Relaxed crystal structures

Cs2RbCuS2 (C2/c), relaxed in r2SCAN+rVV10:
{"group": "C2/c", "cell": {"a": 13.114, "b": 9.116, "c": 7.882, "beta": 112.09}, "sites": [["Rb", "4e", 0, 0.5276, 0.25], ["Cs", "8f", 0.8599, 0.1118, 0.9692], ["Cu", "4c", 0.25, 0.25, 0], ["S", "8f", 0.1255, 0.2631, 0.1098]]}

Rb3CuSi4 (Pmmn), relaxed in r2SCAN+rVV10:
{"group": "Pmmn", "origin": 2, "cell": {"a": 6.839, "b": 12.336, "c": 5.696}, "sites": [["Rb", "2b", 0.25, 0.75, 0.4409], ["Rb", "4e", 0.25, 0.5181, 0.8426], ["Cu", "2a", 0.25, 0.25, 0.6935], ["Si", "4f", 0.4311, 0.25, 0.0512], ["Si", "4e", 0.25, 0.351, 0.3376]]}

Cs2RbCuS2 (P42/mnm), relaxed in r2SCAN+rVV10:
{"group": "P4_2/mnm", "cell": {"a": 7.658, "c": 7.845}, "sites": [["Cs", "4d", 0, 0.5, 0.25], ["Rb", "2b", 0, 0, 0.5], ["Cu", "2a", 0, 0, 0], ["S", "4f", 0.1957, 0.1957, 0]]}

Rb2NaCuS2 (Ibam), relaxed in r2SCAN+rVV10:
{"group": "Ibam", "cell": {"a": 6.236, "b": 15.275, "c": 6.587}, "sites": [["Rb", "8j", 0.7468, 0.1757, 0], ["Na", "4b", 0.5, 0, 0.25], ["Cu", "4c", 0, 0, 0], ["S", "8j", 0.2433, 0.1028, 0]]}

Rb2NaCuS2 (C2/c), relaxed in r2SCAN:
{"group": "C2/c", "cell": {"a": 13.074, "b": 7.869, "c": 7.298, "beta": 110.3}, "sites": [["Na", "4e", 0, 0.5255, 0.25], ["Rb", "8f", 0.8622, 0.1347, 0.9609], ["Cu", "4c", 0.25, 0.25, 0], ["S", "8f", 0.1145, 0.2897, 0.0912]]}

RbK2CuS2 (C2/c), relaxed in r2SCAN+rVV10:
{"group": "C2/c", "cell": {"a": 12.309, "b": 8.802, "c": 7.627, "beta": 115.98}, "sites": [["Rb", "4e", 0, 0.5292, 0.25], ["K", "8f", 0.8611, 0.1091, 0.9707], ["Cu", "4c", 0.25, 0.25, 0], ["S", "8f", 0.1312, 0.2379, 0.1335]]}
